Relaxed point defects in Ta5Ge3 (I4/mcm)

Each is one defect in a periodic cell, named by the atoms that it adds and removes. Nearby atoms may have rearranged, and its site needn't be the most stable one. Unless it was free, the lattice is the bulk crystal's, which may come from another functional.

One interstitial F atom (FGe24Ta40), relaxed in PBEsol with the lattice free:
65
Lattice="0 0 -10.3055 0.0203 10.0958 5.1528 10.0958 0.0203 -5.1528" pbc="T T T"
Ge 10.089 0.023 -14.169
Ta 9.336 2.277 -12.886
Ta 5.021 0.036 -11.594
Ge 10.089 0.023 -11.602
Ta 10.099 5.074 -11.597
Ge 3.324 1.733 -10.352
Ta 7.289 5.835 -10.358
Ta 9.338 7.884 -10.358
Ta 7.86 0.758 -10.26
Ta 5.794 2.773 -10.26
Ge 8.397 3.389 -10.316
Ta 4.951 0.106 -9.044
Ge 5.054 5.064 -9.016
Ta 10.094 5.079 -9.025
Ta 2.235 0.771 -7.733
Ge 6.761 1.713 -7.733
Ta 9.371 2.267 -7.733
Ta 4.286 2.822 -7.733
Ge 1.68 3.377 -7.733
Ta 7.312 4.323 -7.733
Ta 2.8 5.817 -7.733
Ge 8.416 6.757 -7.733
Ta 5.809 7.327 -7.733
Ta 7.846 9.364 -7.733
Ta 4.951 0.106 -6.422
Ge 5.054 5.064 -6.45
Ta 10.094 5.079 -6.441
Ge 6.739 8.434 -5.362
Ta 7.86 0.758 -5.206
Ta 0.744 2.288 -5.193
Ta 5.794 2.773 -5.206
Ge 8.397 3.389 -5.15
Ta 2.768 4.313 -5.193
Ge 1.689 6.755 -5.163
Ge 3.324 1.733 -5.114
Ta 7.289 5.835 -5.108
Ta 4.319 7.293 -5.107
Ta 9.338 7.884 -5.108
Ta 2.304 9.359 -5.107
Ta 5.021 0.036 -3.872
Ge 0.127 0.058 -3.912
Ge 4.999 4.93 -3.912
Ta 10.099 5.074 -3.869
Ta 2.324 0.782 -2.58
Ge 6.735 1.69 -2.58
Ta 4.275 2.733 -2.58
Ge 1.68 3.377 -2.58
Ta 7.283 4.301 -2.58
Ta 2.811 5.782 -2.58
Ge 8.439 6.734 -2.58
Ta 5.767 6.981 -2.58
Ta 0.755 7.841 -2.58
Ge 3.364 8.391 -2.58
F 6.21 8.963 -2.58
Ta 8.192 9.406 -2.58
Ge 0.127 0.058 -1.249
Ge 4.999 4.93 -1.249
Ta 4.319 7.293 -0.053
Ta 2.304 9.359 -0.053
Ta 0.744 2.288 0.033
Ta 2.768 4.313 0.033
Ge 1.689 6.755 0.003
Ge 6.739 8.434 0.201
Ta 0.776 7.87 2.572
Ge 3.387 8.418 2.572
